Relaxed structures: amorphous Ni50B40Ta10

A learned potential made each cell by melting and quenching, and DFT then relaxed it at 0 K.

A cell of the glass, with its volume free (40 B, 50 Ni and 10 Ta atoms), relaxed in r2SCAN:
100
Lattice="9.804 0 0 0 9.804 0 0 0 9.804" pbc="T T T"
B 5.925 1.751 0.155
Ni 2.096 6.536 0.192
B 4.223 8.423 0.252
Ni 2.143 8.909 0.328
Ni 6.204 9.487 0.284
Ni 2.217 2.557 0.547
B 0.764 4.269 0.501
B 8.19 8.985 0.528
Ni 4.002 0.66 0.565
Ni 8.128 1.279 0.592
Ni 5.739 7.104 0.633
Ni 4.069 4.89 0.751
Ni 8.82 3.551 1.005
Ni 6.689 4.957 1.033
B 6.889 2.938 1.084
B 0.262 1.876 1.326
B 4.242 2.6 1.276
B 3.872 6.877 1.265
B 1.796 0.812 1.402
B 2.181 4.765 1.479
B 0.957 7.659 1.468
Ni 0.032 9.583 1.654
Ni 0.41 5.719 1.872
B 5.375 3.729 1.987
Ni 6.067 1.368 2.148
B 8.328 5.132 2.137
B 7.716 9.713 2.054
Ta 7.758 7.385 2.221
Ni 1.024 3.311 2.474
Ni 3.164 1.471 2.647
Ta 4.614 8.636 2.613
Ni 2.55 6.667 2.701
Ni 3.476 3.793 2.802
Ni 2.124 9.14 2.779
Ni 7.159 3.674 3.017
Ta 5.196 5.821 3.09
Ta 8.73 1.729 3.316
Ni 0.282 7.653 3.316
B 8.801 9.232 3.433
B 5.044 0.696 3.787
B 5.38 3.616 3.851
Ni 6.808 9.539 3.862
Ni 9.121 5.41 4.052
B 6.383 7.517 4.114
B 3.359 0.312 4.211
B 6.341 2.019 4.21
Ni 1.844 4.841 4.156
B 0.251 3.532 4.262
Ni 1.917 2.323 4.574
B 3.134 6.358 4.598
Ni 4.333 2.152 4.766
Ta 0.716 9.67 4.847
Ni 2.83 8.318 4.994
Ni 8.335 7.97 5.064
Ni 8.262 3.52 5.269
B 9.742 2.064 5.409
Ni 6.936 5.794 5.398
Ni 1.063 6.712 5.382
Ta 4.222 4.514 5.547
Ni 4.875 7.144 5.456
Ni 7.509 1.276 5.73
B 6.415 8.369 5.651
Ni 4.83 9.764 5.749
B 9.009 6.104 6.026
B 3.045 2.424 6.358
Ta 0.973 4.049 6.465
B 9.803 7.824 6.542
Ni 1.294 1.403 6.752
B 3.51 8.66 6.821
B 7.269 9.283 6.779
Ni 5.277 2.43 6.946
B 5.563 6.013 6.908
B 7.233 2.893 6.958
B 6.261 4.389 7.035
Ta 2.939 6.392 7.127
Ni 9.171 9.67 7.065
B 3.187 3.765 7.416
Ni 8.293 4.754 7.383
Ni 1.567 8.698 7.421
Ni 9.073 2.444 7.531
Ni 8.083 7.394 7.462
Ni 3.426 0.64 7.771
Ni 0.463 6.213 7.794
Ta 5.488 8.264 7.942
Ni 7.012 1.016 8.104
B 2.29 2.439 8.214
Ni 4.602 4.858 8.25
B 5.129 0.955 8.594
Ni 6.604 5.917 8.598
B 3.214 8.147 8.579
B 7.862 9.089 8.612
B 9.762 4.287 8.725
Ni 6.692 3.351 8.905
Ni 2.061 4.462 8.859
Ta 0.607 0.835 9.049
Ni 4.203 2.696 9.064
B 4.056 6.641 9.238
Ni 9.742 8.047 9.43
B 7.587 7.506 9.515
Ni 8.721 5.769 9.773

A cell of the glass, with its volume free (40 B, 50 Ni and 10 Ta atoms), relaxed in r2SCAN:
100
Lattice="9.7867 0 0 0 9.7867 0 0 0 9.7867" pbc="T T T"
B 7.115 2.832 0.043
B 2.864 2.995 0.321
Ni 4.883 3.089 0.335
Ni 6.701 4.78 0.263
B 7.467 6.706 0.256
Ni 1.734 6.774 0.336
Ni 1.519 9.205 0.423
Ta 4.231 8.144 0.579
Ni 1.598 4.467 0.716
Ni 3.987 5.48 0.729
Ni 9.259 3.214 0.809
Ni 7.167 8.615 0.945
Ni 7.807 1.175 1.008
Ta 3.397 1.042 1.248
B 1.574 2.596 1.462
Ni 9.195 7.384 1.473
B 5.666 1.541 1.605
B 5.514 9.669 1.621
B 0.371 5.666 1.746
B 5.348 4.524 1.795
Ni 6.014 6.42 1.821
B 8.785 9.296 1.921
Ni 6.682 3.076 2.082
Ni 0.316 1.137 2.182
Ni 8.152 5.044 2.243
B 2.489 5.531 2.248
B 2.507 8.617 2.163
B 0.671 8.862 2.219
Ni 3.525 3.806 2.386
B 8.594 2.475 2.494
B 5.705 8.28 2.65
Ni 3.801 6.981 2.863
Ni 1.416 7.071 2.88
Ni 4.099 9.436 3.239
Ta 6.994 0.43 3.336
Ni 2.401 1.886 3.337
Ta 0.673 3.981 3.287
B 9.392 6.217 3.321
Ni 7.616 7.427 3.398
Ni 4.874 2.014 3.586
B 7.831 3.484 3.713
B 5.691 6.948 3.822
Ni 1.779 9.377 3.894
Ni 9.212 9.179 3.954
Ta 5.735 4.558 4.134
B 0.796 1.354 4.166
B 3.306 3.245 4.349
Ni 8.774 1.948 4.475
Ni 3.01 5.184 4.458
Ni 8.394 5.102 4.661
B 6.723 2.38 4.788
Ni 0.809 6.237 4.972
B 4.654 6.479 5.107
Ni 3.18 7.858 5.113
Ni 5.61 8.702 5.078
B 5.655 0.99 5.246
B 7.766 8.301 5.192
Ni 1.35 2.783 5.538
Ta 3.338 0.794 5.608
Ni 6.702 6.613 5.605
B 1.613 8.77 5.837
Ni 0.416 0.628 5.896
B 5.976 3.264 6.083
Ni 9.552 8.203 6.204
Ni 3.754 3.237 6.251
B 7.024 4.763 6.309
B 3.37 6.279 6.275
Ta 7.637 0.37 6.497
Ni 8.334 3.223 6.472
Ni 1.957 4.888 6.683
Ni 5.03 5.167 6.693
B 5.371 0.201 6.756
Ta 9.28 5.626 6.887
B 7.759 7.651 6.897
B 5.201 1.92 6.968
Ni 1.748 7.215 7.163
B 0.364 1.882 7.406
B 2.021 2.794 7.403
Ni 3.997 8.747 7.416
Ni 1.591 9.609 7.753
Ni 6.296 3.436 8.033
Ni 7.089 5.967 8.035
Ni 3.509 1.772 8.298
Ni 0.425 3.754 8.265
Ni 3.747 6.452 8.318
B 9.597 0.428 8.434
Ni 6.546 8.281 8.392
Ni 8.376 1.968 8.537
Ni 3.102 4.167 8.601
B 1.373 5.57 8.567
B 8.207 4.006 8.743
B 5.055 4.947 8.739
Ta 9.246 7.947 8.719
B 2.523 8.103 8.785
B 7.952 0.021 8.981
B 3.248 9.722 9.006
Ta 5.762 0.78 9.065
Ni 1.26 1.734 9.349
B 5.631 6.571 9.424
Ni 9.202 5.53 9.644

A cell of the glass, with its volume free (40 B, 50 Ni and 10 Ta atoms), relaxed in r2SCAN:
100
Lattice="9.7933 0 0 0 9.7933 0 0 0 9.7933" pbc="T T T"
Ta 7.695 7.56 0.022
B 1.706 7.763 0.734
Ni 8.563 5.02 0.773
Ni 6.578 3.644 0.941
B 5.119 5.043 0.877
Ni 0.878 1.027 1.029
Ta 6.472 0.093 1.125
B 2.882 2.111 1.089
Ni 8.5 2.291 1.132
Ni 0.943 3.543 1.125
Ta 4.315 7.563 1.118
B 6.628 5.83 1.203
Ni 1.954 5.881 1.363
B 8.75 0.155 1.518
Ni 9.706 6.978 1.673
B 3.768 5.255 1.849
B 0.32 8.884 1.809
Ni 3.883 0.437 1.999
Ni 4.419 3.175 2.059
B 6.519 7.583 2.074
B 6.409 2.226 2.234
B 0.338 5.099 2.296
B 7.777 6.385 2.4
Ni 2.106 8.351 2.517
B 0.066 2.415 2.694
B 3.197 6.543 2.95
Ni 2.254 2.098 2.994
Ta 7.88 4.069 3.056
Ni 0.549 0.448 3.223
B 5.715 0.934 3.167
Ni 7.918 1.275 3.219
Ta 5.437 5.814 3.364
Ta 8.339 8.4 3.443
Ni 5.643 8.778 3.415
Ni 2.854 4.5 3.471
B 9.117 6.059 3.537
B 2.551 0.126 3.586
Ni 1.307 6.437 3.805
Ni 0.411 4.083 4.013
B 3.843 2.896 4.055
Ni 5.874 2.664 4.172
Ni 3.558 8.042 4.326
Ni 4.107 0.981 4.469
B 0.446 2.131 4.478
B 3.325 6.023 4.703
B 9.176 0.731 4.753
Ni 7.513 6.149 4.918
Ni 1.343 8.912 4.954
B 6.585 4.298 5.09
B 6.242 7.852 5.14
B 1.766 5.06 5.219
Ni 8.283 2.76 5.275
Ni 2.159 2.942 5.325
Ni 4.495 4.288 5.415
Ta 7.024 0.371 5.516
Ni 9.652 6.94 5.634
B 9.26 9.071 5.669
B 7.882 7.947 5.811
Ni 4.83 9.105 6.038
B 8.053 4.543 6.117
Ni 4.701 6.662 6.055
Ni 2.283 6.931 6.208
B 2.875 8.803 6.178
B 4.842 1.264 6.425
Ni 0.171 4.224 6.514
Ni 6.263 2.699 6.667
Ni 2.894 0.83 6.838
Ta 0.137 1.37 6.843
Ni 6.373 5.174 6.946
Ni 2.432 4.787 7.13
B 2.027 2.796 7.234
B 0.78 6.059 7.244
Ni 6.475 7.785 7.31
B 7.646 1.344 7.446
Ni 3.984 2.822 7.423
B 4.445 4.835 7.409
Ni 1.235 8.862 7.398
Ni 8.588 8.796 7.531
Ni 8.446 6.022 7.643
B 3.613 6.327 7.819
Ni 3.931 8.293 8.025
Ni 5.883 0.504 8.092
B 0.024 7.316 8.2
B 0.721 3.31 8.307
Ta 8.179 3.367 8.385
B 0.869 0.446 8.82
Ni 5.553 3.898 8.777
Ni 2.033 6.959 8.785
Ni 5.302 6.333 8.924
Ni 2.132 2.004 9.024
Ni 0.563 5.124 8.996
B 7.075 5.346 9.117
B 5.683 8.474 9.068
Ni 8.379 0.658 9.178
B 0.056 2.052 9.324
Ta 3.187 4.393 9.566
Ni 0.189 8.625 9.625
Ni 4.514 1.838 9.739
B 4.519 9.623 9.7
Ni 2.562 9.411 9.769

A cell of the glass, with its volume free (40 B, 50 Ni and 10 Ta atoms), relaxed in r2SCAN:
100
Lattice="9.7745 0 0 0 9.7745 0 0 0 9.7745" pbc="T T T"
Ni 4.535 2.222 0.133
Ni 5.711 6.789 0.287
Ni 9.614 0.092 0.377
B 1.872 0.542 0.535
Ni 8.992 2.539 0.476
Ta 1.887 2.872 0.703
Ni 8.032 7.951 0.938
B 6.229 8.843 0.851
Ni 7.108 0.989 0.981
Ni 3.843 4.652 0.996
B 0.605 6.013 1.105
Ni 8.273 5.617 1.289
B 4.684 8.084 1.429
B 3.139 1.242 1.554
B 5.863 2.705 1.6
B 0.063 4.264 1.577
Ni 2.608 6.661 1.668
Ni 0.592 7.942 1.712
Ni 2.92 9.056 1.749
B 8.908 1.248 1.934
B 4.062 2.787 1.981
B 1.647 4.881 2.016
B 4.633 6.331 2.056
Ni 5.88 4.792 2.233
Ta 5.108 0.389 2.528
Ni 1.041 0.687 2.562
Ta 7.877 3.289 2.611
Ni 6.438 7.535 2.628
Ni 8.515 9.301 2.764
B 9.121 5.241 3.086
B 2.141 7.925 3.23
B 7.359 5.672 3.26
B 9.399 1.787 3.428
Ni 2.864 2.139 3.484
Ni 0.996 6.252 3.514
Ni 4.165 7.712 3.459
Ni 5.355 2.698 3.602
Ta 3.377 4.852 3.568
Ni 0.723 3.677 3.65
B 5.469 6.159 3.698
B 6.973 8.85 4.006
Ni 7.28 1.126 4.074
Ni 8.428 7.144 4.182
Ni 0.652 8.667 4.262
Ni 2.954 9.568 4.416
B 4.224 1.315 4.698
B 8.816 2.659 4.765
B 8.493 9.273 4.821
Ni 5.833 4.603 4.899
Ni 8.347 4.719 4.852
B 7.126 3.005 5.014
B 3.965 3.116 5.042
Ni 5.368 9.475 5.09
Ta 0.878 1.253 5.202
B 2.171 3.444 5.181
Ni 2.539 7.165 5.225
B 0.437 7.081 5.351
B 7.059 6.14 5.635
Ni 5.107 6.813 5.637
Ni 1.184 5.176 5.719
B 3.848 8.501 5.911
Ni 5.562 2.009 5.975
Ni 7.16 8.231 6.024
Ni 3.628 4.85 6.11
Ni 3.04 1.923 6.394
Ta 7.976 1.269 6.547
Ni 9.512 9.004 6.51
Ni 9.626 3.353 6.598
Ni 8.797 6.383 6.59
B 5.452 5.108 6.843
Ni 2.151 9.384 6.821
Ni 7.191 4.024 6.95
B 5.351 8.374 7.066
B 5.795 0.268 7.195
B 2.428 5.811 7.253
Ni 1.153 7.271 7.275
B 0.566 5.374 7.645
Ni 3.568 7.551 7.628
Ni 4.814 3.413 7.716
Ni 1.98 3.755 7.677
Ni 6.554 6.51 7.663
B 4.587 1.429 7.757
Ta 0.79 1.33 8.149
B 8.249 5.32 8.181
B 8.476 2.847 8.252
B 3.097 2.147 8.419
B 0.209 8.671 8.423
Ni 6.483 1.815 8.467
Ni 4.328 5.549 8.481
Ta 7.499 8.901 8.533
B 8.341 1.217 8.932
B 3.421 3.859 9.043
Ni 9.693 4.37 9.164
Ni 2.04 5.769 9.249
Ni 9.5 6.837 9.156
Ta 4.533 9.414 9.173
B 7.544 6.451 9.376
Ni 1.937 8.535 9.36
Ta 6.592 4.181 9.512
B 3.619 7.198 9.711

A cell of the glass, with its volume free (40 B, 50 Ni and 10 Ta atoms), relaxed in r2SCAN:
100
Lattice="9.7939 0 0 0 9.7939 0 0 0 9.7939" pbc="T T T"
B 1.922 6.927 0.049
B 3.235 4.116 0.06
Ni 1.873 1.306 0.308
Ta 9.398 5.712 0.263
B 1.915 9.057 0.335
Ni 4.107 0.414 0.534
Ni 8.715 2.078 0.594
Ni 1.154 3.589 0.758
Ni 0.046 9.729 0.843
Ni 5.086 4.544 0.946
B 8.883 7.928 0.933
B 5.178 6.612 1.143
Ni 3.4 7.91 1.098
B 7.177 5.015 1.277
B 5.905 0.52 1.433
Ni 7.619 9.443 1.541
B 0.633 1.81 1.723
Ni 3.388 2.673 1.678
Ni 7.323 7.005 1.707
Ni 1.064 7.602 1.817
Ta 2.825 5.501 1.956
Ta 6.434 2.781 2.115
B 0.662 4.973 2.18
B 4.615 1.009 2.425
Ni 8.772 3.904 2.407
Ta 2.431 0.222 2.629
B 9 8.176 2.742
Ta 5.319 8.398 2.677
B 4.418 3.903 2.787
B 7.685 5.492 2.922
Ni 8.98 1.338 2.977
Ni 5.532 5.657 3.045
B 2.802 7.582 3.041
Ni 9.529 6.196 3.431
Ni 6.419 0.832 3.592
Ta 1.252 3.24 3.564
B 7.655 8.997 3.619
Ni 4.267 2.23 3.943
B 4.455 0.26 4.041
B 3.753 6.427 4.072
B 9.342 9.308 4.057
B 8.731 2.823 4.247
B 5.416 3.906 4.195
Ni 1.173 8.183 4.166
Ni 7.268 6.893 4.364
Ni 7.358 4.288 4.456
Ni 3.404 4.403 4.455
Ni 0.932 0.766 4.709
Ni 3.642 8.356 4.692
B 5.3 7.167 4.758
B 2.943 0.502 4.871
Ni 2.028 6.09 5.243
Ni 6.199 8.912 5.186
Ni 8.241 0.672 5.291
B 0.177 6.926 5.335
Ni 2.6 2.302 5.586
B 7.64 2.611 5.593
Ni 5.266 5.441 5.563
Ni 9.628 5.012 5.677
B 6.429 1.193 5.769
Ni 5.587 2.932 5.909
B 1.621 4.131 5.873
Ni 9.775 2.62 5.993
Ni 4.526 0.657 6.153
Ni 9.774 8.81 6.183
B 7.846 8.639 6.426
Ni 2.312 9.168 6.429
Ni 8.532 6.846 6.654
B 1.06 0.982 6.753
Ni 3.816 7.045 6.782
Ta 7.164 4.702 7.006
Ni 6.268 7.377 7.037
B 1.69 2.706 7.212
Ta 3.533 4.233 7.285
B 4.766 8.82 7.259
Ni 6.644 9.792 7.445
Ni 7.699 2.186 7.56
Ta 1.259 6.871 7.576
B 5.184 5.856 7.663
B 9.139 5.368 7.771
Ni 2.86 1.202 7.911
B 5.898 2.893 8.032
Ni 0.928 4.29 8.051
B 4.748 0.553 8.347
Ni 0.232 1.98 8.401
B 8.821 3.703 8.445
Ni 0.882 9.437 8.365
Ni 3.24 8.591 8.59
B 5.383 4.464 8.724
Ni 8.384 8.414 8.656
B 2.322 2.86 8.909
B 8.356 0.618 9.015
Ni 4.415 2.585 9.222
B 2.077 5.285 9.326
Ni 6.564 6.087 9.308
Ni 3.95 6.158 9.253
Ni 6.475 1.276 9.515
Ni 7.152 3.726 9.548
Ta 5.743 8.436 9.517
B 0.411 7.885 9.602

A cell of the glass, with its volume free (40 B, 50 Ni and 10 Ta atoms), relaxed in r2SCAN:
100
Lattice="9.778 0 0 0 9.778 0 0 0 9.778" pbc="T T T"
B 2.832 5.671 0.241
Ni 1.245 6.881 0.251
Ni 5.436 4.958 0.35
Ni 7.263 3.206 0.46
Ni 2.527 1.607 0.626
Ni 9.68 4.459 0.612
B 5.945 1.541 0.82
B 7.603 5.2 1.014
Ni 3.364 3.919 1.149
B 1.374 3.171 1.267
B 5.276 7.919 1.314
Ta 7.157 9.372 1.341
Ni 4.267 9.625 1.305
B 5.321 3.198 1.414
Ta 1.661 9.171 1.503
B 9.331 0.383 1.565
B 4.226 1.935 1.563
B 1.719 5.156 1.555
Ni 9.267 8.008 1.788
B 0.849 1.521 1.968
B 8.404 3.815 2.077
Ni 6.552 6.618 2.051
B 0.915 6.694 2.174
Ta 3.385 6.833 2.216
Ni 8.079 1.898 2.463
Ni 8.876 5.769 2.526
Ni 6.483 4.255 2.558
B 3.458 0.895 2.775
Ni 5.684 1.303 2.902
B 2.328 3.916 2.873
Ni 0.392 3.123 3.114
Ni 4.102 3.083 3.366
B 2.963 8.995 3.457
Ni 9.232 0.087 3.569
Ni 1.38 5.437 3.62
B 5.515 5.862 3.58
B 7.22 0.168 3.681
Ni 7.865 7.834 3.655
Ni 1.115 7.941 3.724
Ta 5.288 8.379 3.684
Ni 1.736 0.954 3.797
B 7.287 5.847 3.882
Ni 8.292 4.094 4.14
B 3.006 7.469 4.445
Ni 3.859 5.527 4.547
Ni 3.962 0.612 4.717
B 0.344 1.911 4.846
B 5.984 0.586 4.858
Ni 2.074 3.383 4.92
B 0.256 4.441 4.923
Ni 6.014 4.319 4.951
B 9.323 8.291 4.98
B 5.334 2.278 5.053
Ta 7.763 1.966 5.214
Ni 8.97 6.264 5.209
B 4.185 3.687 5.305
Ni 6.413 6.753 5.395
Ni 1.744 6.575 5.722
Ni 7.428 9.047 5.683
Ni 2.142 9.058 5.651
Ni 9.716 0.222 5.92
B 1.75 1.396 5.911
B 5.229 9.183 5.949
B 8.686 3.978 6.173
Ni 4.105 7.396 6.151
Ni 3.645 2.135 6.432
B 5.462 3.233 6.65
Ni 0.783 4.607 6.78
Ni 5.871 1.19 6.897
Ni 3.357 4.453 6.934
Ni 9.759 2.332 7.019
B 1.956 3.007 7.013
B 7.58 7.228 6.959
B 2.487 7.862 7.171
Ta 0.011 7.724 7.335
Ni 3.789 9.531 7.317
Ni 8.352 5.432 7.489
Ta 5.661 5.486 7.454
Ni 5.963 8.208 7.455
Ni 7.388 3.178 7.748
Ni 7.982 0.444 7.848
B 0.234 0.362 7.894
Ni 2.217 6.126 8.024
Ni 2.007 1.394 8.078
B 9.382 3.876 8.329
B 7.749 8.206 8.479
B 0.338 5.564 8.603
Ni 1.796 8.942 8.686
Ta 4.65 2.628 8.845
B 3.847 5.01 8.855
B 6.889 1.599 9.031
Ni 1.77 3.799 8.963
Ni 5.538 0.101 9.089
B 7.189 5.098 9.098
B 3.45 0.259 9.211
Ta 3.972 7.57 9.189
Ni 9.314 9.053 9.495
Ni 6.388 7.186 9.559
Ta 9.539 1.901 9.686
Ni 8.647 6.605 9.67
